Relaxed crystal structures

Sn2GeN4 (Fd-3m), relaxed in r2SCAN+rVV10:
{"group": "Fd-3m", "origin": 2, "cell": {"a": 8.744}, "sites": [["Ge", "8a", 0.125, 0.125, 0.125], ["Sn", "16d", 0.5, 0.5, 0.5], ["N", "32e", 0.2521, 0.2521, 0.2521]]}

ZrSn2N4 (Imma), relaxed in r2SCAN+rVV10:
{"group": "Imma", "cell": {"a": 6.411, "b": 6.413, "c": 9.076}, "sites": [["Sn", "4e", 0, 0.25, 0.128], ["Sn", "4b", 0, 0, 0.5], ["Zr", "4d", 0.25, 0.25, 0.75], ["N", "8h", 0, 0.9822, 0.2556], ["N", "8i", 0.2682, 0.25, 0.9945]]}

ZrSn2N4 (P4122), relaxed in r2SCAN+rVV10:
{"group": "P4_122", "cell": {"a": 6.42, "c": 9.046}, "sites": [["Sn", "4a", 0, 0.249, 0], ["Zr", "4b", 0.5, 0.25, 0], ["Sn", "4c", 0.2481, 0.2481, 0.375], ["N", "8d", 0.9851, 0.2481, 0.2397], ["N", "8d", 0.5151, 0.2509, 0.2428]]}

PtSn2O6 (P42/mnm), relaxed in r2SCAN+rVV10:
{"group": "P4_2/mnm", "cell": {"a": 4.672, "c": 9.584}, "sites": [["Pt", "2a", 0, 0, 0], ["Sn", "4e", 0, 0, 0.3344], ["O", "4f", 0.3027, 0.3027, 0], ["O", "8j", 0.3107, 0.3107, 0.3358]]}

PbPtSnO6 (P42nm), relaxed in r2SCAN+rVV10:
{"group": "P4_2nm", "cell": {"a": 4.743, "c": 9.772}, "sites": [["Pt", "2a", 0, 0, 0], ["Sn", "2a", 0, 0, 0.335], ["Pb", "2a", 0, 0, 0.6658], ["O", "4c", 0.2983, 0.2983, 0.9939], ["O", "4c", 0.308, 0.308, 0.343], ["O", "4c", 0.3192, 0.3192, 0.6639]]}

Pb2PtSn3O12 (Cmmm), relaxed in r2SCAN+rVV10:
{"group": "Cmmm", "cell": {"a": 6.742, "b": 6.76, "c": 9.802}, "sites": [["Pb", "4k", 0, 0, 0.329], ["Pt", "2a", 0, 0, 0], ["Sn", "2c", 0.5, 0, 0.5], ["Sn", "4l", 0, 0.5, 0.1615], ["O", "4h", 0.2006, 0, 0.5], ["O", "4i", 0, 0.3009, 0], ["O", "8n", 0, 0.3155, 0.33], ["O", "8o", 0.1943, 0, 0.1543]]}

Pb2PdSn3O12 (Cmmm), relaxed in r2SCAN+rVV10:
{"group": "Cmmm", "cell": {"a": 6.744, "b": 6.758, "c": 9.767}, "sites": [["Pb", "4k", 0, 0, 0.328], ["Pd", "2a", 0, 0, 0], ["Sn", "2c", 0.5, 0, 0.5], ["Sn", "4l", 0, 0.5, 0.161], ["O", "4h", 0.2004, 0, 0.5], ["O", "4i", 0, 0.3001, 0], ["O", "8n", 0, 0.3153, 0.3298], ["O", "8o", 0.1945, 0, 0.1536]]}

Pb2PtSn3O12 (P2/c), relaxed in r2SCAN+rVV10:
{"group": "P2/c", "cell": {"a": 4.774, "b": 5.744, "c": 15.954, "beta": 89.3}, "sites": [["Pt", "2e", 0, 0.8436, 0.25], ["Pb", "4g", -0.0016, 0.1762, 0.0835], ["Sn", "2f", 0.5, 0.339, 0.25], ["Sn", "4g", 0.5074, 0.6671, 0.086], ["O", "4g", 0.3, 0.3899, 0.1417], ["O", "4g", 0.269, 0.4077, 0.4798], ["O", "4g", 0.2517, 0.397, 0.8076], ["O", "4g", 0.2351, 0.0914, 0.3019], ["O", "4g", 0.2212, 0.1202, 0.6428], ["O", "4g", 0.2494, 0.1, 0.9737]]}

Pb3Pt2Sn5O20 (Cmmm), relaxed in HSEsol:
{"group": "Cmmm", "cell": {"a": 6.672, "b": 6.687, "c": 16.131}, "sites": [["Pb", "2a", 0, 0, 0], ["Pt", "4k", 0, 0, 0.1986], ["Pb", "4k", 0, 0, 0.3969], ["Sn", "4l", 0, 0.5, 0.1018], ["Sn", "4l", 0, 0.5, 0.296], ["Sn", "2c", 0.5, 0, 0.5], ["O", "4i", 0, 0.3162, 0], ["O", "8n", 0, 0.3001, 0.1988], ["O", "8n", 0, 0.3149, 0.3976], ["O", "8o", 0.1931, 0, 0.1053], ["O", "8o", 0.1932, 0, 0.2918], ["O", "4h", 0.1996, 0, 0.5]]}

Pb2PtHfSn2O12 (P2/c), relaxed in HSEsol:
{"group": "P2/c", "cell": {"a": 4.774, "b": 5.728, "c": 15.776, "beta": 91.91}, "sites": [["Pt", "2e", 0, 0.8501, 0.25], ["Sn", "4g", 0.9991, 0.1644, 0.0841], ["Hf", "2f", 0.5, 0.3277, 0.25], ["Pb", "4g", 0.5039, 0.6789, 0.0847], ["O", "4g", 0.2767, 0.3822, 0.1399], ["O", "4g", 0.2615, 0.3935, 0.4717], ["O", "4g", 0.2564, 0.3914, 0.802], ["O", "4g", 0.2273, 0.0993, 0.3069], ["O", "4g", 0.2114, 0.1069, 0.6452], ["O", "4g", 0.2294, 0.0942, 0.9794]]}

Pb2PtHfSn2O12 (P2/c), relaxed in r2SCAN+rVV10:
{"group": "P2/c", "cell": {"a": 4.825, "b": 5.759, "c": 15.897, "beta": 92.23}, "sites": [["Pt", "2e", 0, 0.8481, 0.25], ["Sn", "4g", -0.0014, 0.1657, 0.0842], ["Hf", "2f", 0.5, 0.3241, 0.25], ["Pb", "4g", 0.5038, 0.6814, 0.0846], ["O", "4g", 0.2762, 0.3826, 0.1407], ["O", "4g", 0.2581, 0.3969, 0.4718], ["O", "4g", 0.2552, 0.3951, 0.8017], ["O", "4g", 0.2302, 0.0984, 0.3076], ["O", "4g", 0.2123, 0.1041, 0.6459], ["O", "4g", 0.2302, 0.091, 0.9806]]}

Pb3Pt2Sn3O16 (P2), relaxed in HSEsol:
{"group": "P2", "cell": {"a": 4.733, "b": 5.712, "c": 10.536, "beta": 92.25}, "sites": [["Pt", "1a", 0, 0.848, 0], ["Pt", "1b", 0, 0.8509, 0.5], ["Sn", "2e", 0.003, 0.159, 0.2469], ["Pb", "2e", 0.5004, 0.6771, 0.2489], ["Sn", "1c", 0.5, 0.3338, 0], ["Pb", "1d", 0.5, 0.3288, 0.5], ["O", "2e", 0.2773, 0.377, 0.836], ["O", "2e", 0.2673, 0.3875, 0.3294], ["O", "2e", 0.2561, 0.6053, 0.0793], ["O", "2e", 0.2465, 0.6096, 0.5844], ["O", "2e", 0.2355, 0.0953, 0.0856], ["O", "2e", 0.226, 0.0917, 0.5924], ["O", "2e", 0.2074, 0.8879, 0.8432], ["O", "2e", 0.2232, 0.8978, 0.3463]]}

Pb4Pt3Sn5O24 (P2), relaxed in HSEsol:
{"group": "P2", "cell": {"a": 9.449, "b": 9.664, "c": 4.727, "beta": 89.96}, "sites": [["Pt", "1a", 0, 0, 0], ["Sn", "1a", 0, 0.3351, 0], ["Pb", "1a", 0, 0.6651, 0], ["Sn", "1c", 0.5, -0.0001, 0], ["Sn", "1c", 0.5, 0.3363, 0], ["Pb", "1c", 0.5, 0.6655, 0], ["Pt", "2e", 0.2497, 0.4999, 0.5027], ["Sn", "2e", 0.2466, 0.8335, 0.499], ["Pb", "2e", 0.2473, 0.1667, 0.4987], ["O", "2e", 0.1485, 0.9948, 0.2945], ["O", "2e", 0.1524, 0.3439, 0.3116], ["O", "2e", 0.1562, 0.6617, 0.3238], ["O", "2e", 0.6524, 0.9934, 0.3068], ["O", "2e", 0.6556, 0.3425, 0.3052], ["O", "2e", 0.6615, 0.6633, 0.3129], ["O", "2e", 0.3992, 0.4952, 0.2049], ["O", "2e", 0.102, 0.4942, 0.8007], ["O", "2e", 0.4005, 0.8387, 0.1965], ["O", "2e", 0.0944, 0.8425, 0.8092], ["O", "2e", 0.4072, 0.1681, 0.1858], ["O", "2e", 0.0902, 0.1634, 0.8196]]}

Pb4Pt3Sn5O24 (P2), relaxed in r2SCAN+rVV10:
{"group": "P2", "cell": {"a": 9.525, "b": 9.775, "c": 4.761, "beta": 89.97}, "sites": [["Pt", "1a", 0, 0, 0], ["Sn", "1a", 0, 0.3351, 0], ["Pb", "1a", 0, 0.6653, 0], ["Sn", "1c", 0.5, -0.0003, 0], ["Sn", "1c", 0.5, 0.336, 0], ["Pb", "1c", 0.5, 0.6655, 0], ["Pt", "2e", 0.2497, 0.4998, 0.503], ["Sn", "2e", 0.247, 0.8336, 0.4991], ["Pb", "2e", 0.2476, 0.1665, 0.4985], ["O", "2e", 0.1495, 0.994, 0.2935], ["O", "2e", 0.1524, 0.3441, 0.3103], ["O", "2e", 0.1566, 0.6623, 0.3244], ["O", "2e", 0.6524, 0.9926, 0.305], ["O", "2e", 0.6558, 0.3425, 0.3031], ["O", "2e", 0.6626, 0.6639, 0.3112], ["O", "2e", 0.4001, 0.4944, 0.2061], ["O", "2e", 0.1016, 0.4935, 0.8007], ["O", "2e", 0.4008, 0.8392, 0.1981], ["O", "2e", 0.0942, 0.8429, 0.8072], ["O", "2e", 0.4084, 0.168, 0.1863], ["O", "2e", 0.0896, 0.164, 0.8189]]}
